Relaxed structures: P-421c Pd4Se(001) on Im-3m Nb(100)

2 cells of Pd4Se(001) on 5 of Nb(100), with [110] along [02-1]; the film is strained by −0.9% and −0.9% in the plane and +1.5% along its normal. The learned potential PET-MAD placed the film on the substrate, for up to three pairs of terminations. DFT then relaxed up to 6 Å on each side of the interface, with the rest of the substrate held and the rest of the film rigid, and the same atoms of each slab alone.

The interface (35 Nb, 40 Pd and 10 Se atoms), relaxed in r2SCAN+rVV10:
85
Lattice="3.2942 6.5885 0 -6.5885 3.2942 0 0 0 38.4" pbc="T T F"
Nb -3.298 3.288 6.832
Nb -0.003 3.288 6.832
Nb -3.298 6.582 6.832
Nb -0.003 6.582 6.832
Nb 3.291 6.583 6.832
Nb -1.649 1.645 8.298
Nb -4.943 4.939 8.298
Nb -1.649 4.939 8.298
Nb 1.646 4.939 8.298
Nb -1.649 8.233 8.298
Nb 0 0.001 9.958
Nb -3.294 3.295 9.958
Nb 0.001 3.295 9.958
Nb -3.294 6.589 9.958
Nb 0.001 6.589 9.958
Nb -1.647 1.647 11.622
Nb -4.941 4.941 11.622
Nb -1.647 4.941 11.622
Nb 1.647 4.941 11.622
Nb -1.647 8.236 11.622
Nb 0.004 0.013 13.271
Nb -3.3 3.302 13.269
Nb -0.006 3.29 13.278
Nb -3.297 6.594 13.254
Nb 0.012 6.59 13.261
Nb -1.632 4.945 14.844
Nb -1.662 1.645 14.909
Nb -4.959 4.949 14.894
Nb 1.665 4.942 14.885
Nb -1.647 8.252 14.872
Nb -3.284 6.565 16.5
Nb 0.052 6.565 16.524
Nb -0.003 0.035 16.623
Nb -3.312 3.345 16.581
Nb -0.048 3.284 16.579
Pd -1.629 5.001 17.825
Pd 1.718 4.841 17.907
Pd -1.623 8.194 17.857
Pd -1.724 1.632 18.003
Pd -5.013 5.065 17.977
Pd -3.326 3.557 19.395
Pd -6.573 3.303 19.456
Pd -0.232 3.413 19.455
Pd 0.098 6.329 19.549
Pd -3.067 6.375 19.592
Se -1.251 8.204 20.252
Se 1.768 4.616 20.447
Pd -1.939 1.908 20.983
Pd -5.157 5.106 21.004
Pd -2.526 4.655 21.897
Pd 2.414 6.276 22.145
Pd 0.173 4.252 22.249
Pd -4.737 2.674 22.334
Se -0.272 1.93 22.9
Se -1.953 6.78 22.988
Pd -2.463 2.565 23.901
Pd -4.622 4.783 23.903
Pd 0.32 6.43 23.903
Pd -4.111 7.506 23.901
Pd -0.453 0.493 24.995
Pd -0.047 3.553 24.994
Pd -2.1 5.434 24.995
Pd -1.694 8.494 24.994
Se -3.544 3.669 25.888
Se 1.398 5.316 25.888
Pd -1.782 2.219 26.774
Pd -5.307 5.118 26.779
Pd -0.366 6.765 26.779
Pd -3.429 7.161 26.774
Pd -4.626 2.609 27.842
Pd 0.316 4.256 27.842
Pd -2.459 4.729 27.839
Pd 2.482 6.377 27.839
Se -0.255 2.024 28.728
Se -1.902 6.965 28.728
Pd -2.411 2.56 29.735
Pd -4.678 4.783 29.731
Pd 0.264 6.431 29.731
Pd -4.059 7.502 29.735
Pd -0.47 0.411 30.59
Pd -0.027 3.628 30.599
Pd -2.117 5.353 30.59
Pd -1.674 8.57 30.599
Se -3.549 3.672 31.619
Se 1.393 5.319 31.619

The strained slab of P-421c Pd4Se(001) alone (40 Pd and 10 Se atoms), relaxed in r2SCAN+rVV10:
50
Lattice="3.2942 6.5885 0 -6.5885 3.2942 0 0 0 26.88" pbc="T T F"
Pd -2.332 2.51 6.771
Pd -4.769 4.863 6.771
Pd 0.178 6.499 6.77
Pd -3.985 7.462 6.77
Pd -0.509 0.559 7.682
Pd -0.004 3.519 7.682
Pd -2.16 5.506 7.676
Pd -1.647 8.454 7.676
Se -3.551 3.686 8.455
Se 1.39 5.333 8.465
Pd -1.777 2.239 9.499
Pd -5.324 5.134 9.499
Pd -0.384 6.781 9.498
Pd -3.423 7.182 9.498
Pd -4.635 2.618 10.539
Pd 0.304 4.266 10.543
Pd -2.469 4.755 10.538
Pd 2.475 6.402 10.542
Se -0.256 2.038 11.45
Se -1.903 6.979 11.45
Pd -2.471 2.579 12.336
Pd -4.629 4.798 12.338
Pd 0.312 6.445 12.338
Pd -4.118 7.52 12.336
Pd -0.46 0.507 13.43
Pd -0.054 3.567 13.428
Pd -2.107 5.448 13.43
Pd -1.702 8.508 13.428
Se -3.551 3.683 14.323
Se 1.39 5.331 14.323
Pd -1.79 2.234 15.209
Pd -5.315 5.132 15.214
Pd -0.373 6.779 15.214
Pd -3.437 7.175 15.209
Pd -4.633 2.623 16.277
Pd 0.308 4.27 16.277
Pd -2.467 4.744 16.274
Pd 2.474 6.391 16.274
Se -0.263 2.038 17.163
Se -1.91 6.98 17.163
Pd -2.419 2.574 18.17
Pd -4.685 4.798 18.166
Pd 0.256 6.445 18.166
Pd -4.066 7.516 18.17
Pd -0.477 0.426 19.025
Pd -0.034 3.643 19.034
Pd -2.124 5.367 19.025
Pd -1.681 8.584 19.034
Se -3.556 3.687 20.054
Se 1.385 5.334 20.054

The interface (35 Nb, 40 Pd and 10 Se atoms), relaxed in r2SCAN+rVV10:
85
Lattice="3.2942 6.5885 0 -6.5885 3.2942 0 0 0 38.4" pbc="T T F"
Nb -3.298 3.288 7.136
Nb -0.003 3.288 7.136
Nb -3.298 6.582 7.136
Nb -0.003 6.582 7.136
Nb 3.291 6.583 7.136
Nb -1.649 1.645 8.601
Nb -4.943 4.939 8.601
Nb -1.649 4.939 8.601
Nb 1.646 4.939 8.601
Nb -1.649 8.233 8.601
Nb 0 0.001 10.262
Nb -3.294 3.295 10.262
Nb 0.001 3.295 10.262
Nb -3.294 6.589 10.262
Nb 0.001 6.589 10.262
Nb -1.647 1.647 11.925
Nb -4.941 4.941 11.925
Nb -1.647 4.941 11.925
Nb 1.647 4.941 11.925
Nb -1.647 8.236 11.925
Nb -0.002 0.008 13.593
Nb -3.296 3.296 13.557
Nb 0.003 3.291 13.593
Nb -3.305 6.603 13.576
Nb 0.012 6.58 13.577
Nb -1.65 4.948 15.149
Nb -1.623 1.652 15.197
Nb -4.96 4.955 15.197
Nb 1.65 4.951 15.219
Nb -1.639 8.25 15.153
Nb -3.289 3.312 16.751
Nb -3.297 6.602 16.806
Nb 0.018 6.613 16.808
Nb -6.529 3.308 16.922
Nb -0.051 3.319 16.913
Se 1.653 4.956 18.118
Pd -1.759 5.029 18.162
Pd -1.522 8.182 18.167
Pd -1.559 1.537 18.328
Pd -5.017 5.099 18.321
Se -3.305 3.323 19.4
Pd 0.045 6.158 19.672
Pd -3.33 7.052 19.678
Pd -5.706 3.22 20.211
Pd -0.933 3.415 20.24
Pd -3.397 1.798 21.313
Pd -3.246 4.827 21.334
Pd 1.397 3.614 21.473
Pd 1.87 6.318 21.494
Se -1.656 6.595 21.712
Se -0.005 1.669 21.866
Pd -1.716 3.082 23.038
Pd -4.912 3.521 23.041
Pd -0.093 5.22 23.008
Pd -3.23 7.97 23.003
Pd -1.122 0.58 24.064
Pd 1.095 2.736 24.061
Pd -2.769 5.521 24.064
Pd -0.552 7.678 24.061
Se -3.307 3.303 24.956
Se 1.635 4.95 24.956
Pd -5.522 3.846 25.849
Pd -0.58 5.493 25.849
Pd -1.091 2.77 25.852
Pd -2.739 7.712 25.852
Pd -3.517 1.765 26.904
Pd 1.425 3.412 26.904
Pd -3.095 4.843 26.902
Pd 1.847 6.49 26.902
Se -0.013 1.658 27.862
Se -1.66 6.599 27.862
Pd -1.784 3.066 28.691
Pd -4.829 3.543 28.683
Pd 0.112 5.19 28.683
Pd -3.431 8.008 28.691
Pd 1.18 2.894 29.758
Pd -2.854 5.363 29.755
Pd 2.087 7.01 29.755
Pd -0.467 7.835 29.758
Se -3.3 3.304 30.983
Se 1.641 4.952 30.983
Pd -0.979 2.731 31.302
Pd -5.628 3.863 31.29
Pd -0.686 5.51 31.29
Pd -2.626 7.672 31.302

The strained slab of P-421c Pd4Se(001) alone (40 Pd and 10 Se atoms), relaxed in r2SCAN+rVV10:
50
Lattice="3.2942 6.5885 0 -6.5885 3.2942 0 0 0 26.88" pbc="T T F"
Se 1.638 4.965 6.977
Pd -2.437 5.514 7.224
Pd -0.882 7.702 7.219
Pd -1.302 0.729 7.51
Pd 1.271 2.614 7.508
Se -3.318 3.319 7.501
Pd -0.097 5.555 8.604
Pd -3.221 7.666 8.607
Pd -1.217 3.115 8.738
Pd -5.411 3.526 8.743
Pd -3.405 1.775 9.794
Pd -3.221 4.86 9.798
Pd 1.292 3.555 9.995
Pd 1.969 6.373 9.998
Se -1.663 6.61 10.446
Se -0.021 1.673 10.653
Pd -1.785 3.121 11.599
Pd -4.845 3.514 11.6
Pd -0.003 5.224 11.665
Pd -3.327 7.996 11.666
Pd -1.128 0.591 12.676
Pd 1.089 2.748 12.673
Pd -2.776 5.532 12.676
Pd -0.558 7.689 12.673
Se -3.313 3.315 13.569
Se 1.628 4.962 13.569
Pd -1.098 2.782 14.464
Pd -5.528 3.858 14.462
Pd -0.587 5.505 14.462
Pd -2.745 7.723 14.464
Pd -3.523 1.776 15.516
Pd 1.418 3.424 15.516
Pd -3.101 4.855 15.515
Pd 1.84 6.502 15.515
Se -0.019 1.67 16.474
Se -1.666 6.611 16.474
Pd -1.79 3.078 17.303
Pd -4.836 3.554 17.296
Pd 0.105 5.201 17.296
Pd -3.438 8.02 17.303
Pd 1.173 2.905 18.37
Pd -2.861 5.374 18.368
Pd 2.081 7.021 18.368
Pd -0.474 7.847 18.37
Se -3.307 3.316 19.595
Se 1.634 4.963 19.595
Pd -0.986 2.743 19.915
Pd -5.635 3.874 19.903
Pd -0.693 5.522 19.903
Pd -2.633 7.684 19.915

The interface (35 Nb, 40 Pd and 10 Se atoms), relaxed in r2SCAN+rVV10:
85
Lattice="3.2942 6.5885 0 -6.5885 3.2942 0 0 0 38.4" pbc="T T F"
Nb -3.298 3.288 7.089
Nb -0.003 3.288 7.089
Nb -3.298 6.582 7.089
Nb -0.003 6.582 7.089
Nb 3.291 6.583 7.089
Nb -1.649 1.645 8.554
Nb -4.943 4.939 8.554
Nb -1.649 4.939 8.554
Nb 1.646 4.939 8.554
Nb -1.649 8.233 8.554
Nb 0 0.001 10.215
Nb -3.294 3.295 10.215
Nb 0.001 3.295 10.215
Nb -3.294 6.589 10.215
Nb 0.001 6.589 10.215
Nb -1.647 1.647 11.878
Nb -4.941 4.941 11.878
Nb -1.647 4.941 11.878
Nb 1.647 4.941 11.878
Nb -1.647 8.236 11.878
Nb -3.335 3.272 13.542
Nb -0.045 3.257 13.532
Nb -3.334 6.554 13.528
Nb -0.042 6.562 13.523
Nb 3.248 6.552 13.537
Nb 1.555 4.871 15.115
Nb -1.741 8.174 15.142
Nb -1.741 1.597 15.166
Nb -5.025 4.864 15.158
Nb -1.735 4.881 15.15
Nb -0.144 3.168 16.796
Nb 3.139 6.48 16.819
Nb -0.116 6.57 16.788
Nb -3.404 3.23 16.875
Nb -3.438 6.47 16.873
Se 1.444 4.858 17.973
Se -1.725 8.171 18.071
Pd -5.229 4.774 18.244
Pd -1.744 4.818 18.169
Pd -1.635 1.645 18.386
Pd -3.681 6.335 19.652
Pd -3.383 3.408 19.801
Pd 0.196 3.579 19.839
Pd 1.999 5.862 20.123
Pd -2.005 8.296 20.504
Se -1.837 5.163 20.641
Se -0.631 1.469 20.906
Pd -5.014 4.229 21.9
Pd -2.804 1.898 21.998
Pd -0.012 5.833 22.023
Pd -4.383 6.917 22.087
Pd -0.39 2.931 22.999
Pd -2.498 4.836 22.961
Pd 2.519 6.449 22.986
Pd -2.015 7.822 23.108
Se -3.895 3.03 23.933
Se 1.046 4.678 23.933
Pd -2.132 1.584 24.826
Pd -5.651 4.483 24.828
Pd -0.709 6.13 24.828
Pd -3.779 6.526 24.826
Pd -0.055 3.597 25.92
Pd -2.792 4.11 25.919
Pd 2.15 5.757 25.919
Pd -1.702 8.538 25.92
Se -0.602 1.383 26.79
Se -2.249 6.324 26.79
Pd -2.821 1.941 27.692
Pd -4.967 4.122 27.693
Pd -0.026 5.769 27.693
Pd -4.469 6.883 27.692
Pd -0.392 2.886 28.744
Pd -2.456 4.827 28.744
Pd 2.485 6.474 28.744
Pd -2.039 7.827 28.744
Se -3.893 3.028 29.734
Se 1.048 4.675 29.734
Pd -2.096 1.621 30.584
Pd -5.688 4.442 30.586
Pd -0.747 6.09 30.586
Pd -3.743 6.562 30.584
Pd -0.13 3.446 31.432
Pd -2.713 4.266 31.426
Pd 2.228 5.913 31.426
Pd -1.777 8.387 31.432

The strained slab of P-421c Pd4Se(001) alone (40 Pd and 10 Se atoms), relaxed in r2SCAN+rVV10:
50
Lattice="3.2942 6.5885 0 -6.5885 3.2942 0 0 0 26.88" pbc="T T F"
Se -3.942 2.755 6.866
Se 1 4.404 6.866
Pd -2.209 1.304 7.819
Pd -5.675 4.207 7.819
Pd -0.734 5.854 7.818
Pd -3.857 6.245 7.819
Pd -0.105 3.322 8.76
Pd -2.837 3.836 8.76
Pd 2.105 5.483 8.761
Pd -1.752 8.263 8.761
Se -0.648 1.109 9.694
Se -2.296 6.05 9.694
Pd -2.881 1.65 10.594
Pd -5.003 3.863 10.592
Pd -0.062 5.51 10.592
Pd -4.529 6.592 10.594
Pd -0.467 2.636 11.659
Pd -2.477 4.525 11.662
Pd 2.464 6.172 11.661
Pd -2.114 7.578 11.659
Se -3.946 2.757 12.556
Se 0.996 4.404 12.556
Pd -2.182 1.311 13.449
Pd -3.829 6.252 13.449
Pd -5.701 4.21 13.451
Pd -0.759 5.857 13.451
Pd -0.105 3.324 14.543
Pd -2.842 3.837 14.542
Pd 2.099 5.484 14.542
Pd -1.752 8.265 14.543
Se -0.652 1.109 15.413
Se -2.299 6.051 15.413
Pd -2.872 1.668 16.315
Pd -5.017 3.848 16.316
Pd -0.076 5.495 16.316
Pd -4.519 6.609 16.315
Pd -0.442 2.612 17.367
Pd -2.507 4.553 17.367
Pd 2.435 6.2 17.367
Pd -2.09 7.554 17.367
Se -3.944 2.755 18.357
Se 0.998 4.402 18.357
Pd -2.146 1.347 19.207
Pd -5.739 4.169 19.209
Pd -0.797 5.816 19.209
Pd -3.793 6.289 19.207
Pd -2.763 3.992 20.049
Pd 2.178 5.639 20.049
Pd -0.18 3.173 20.055
Pd -1.827 8.114 20.055
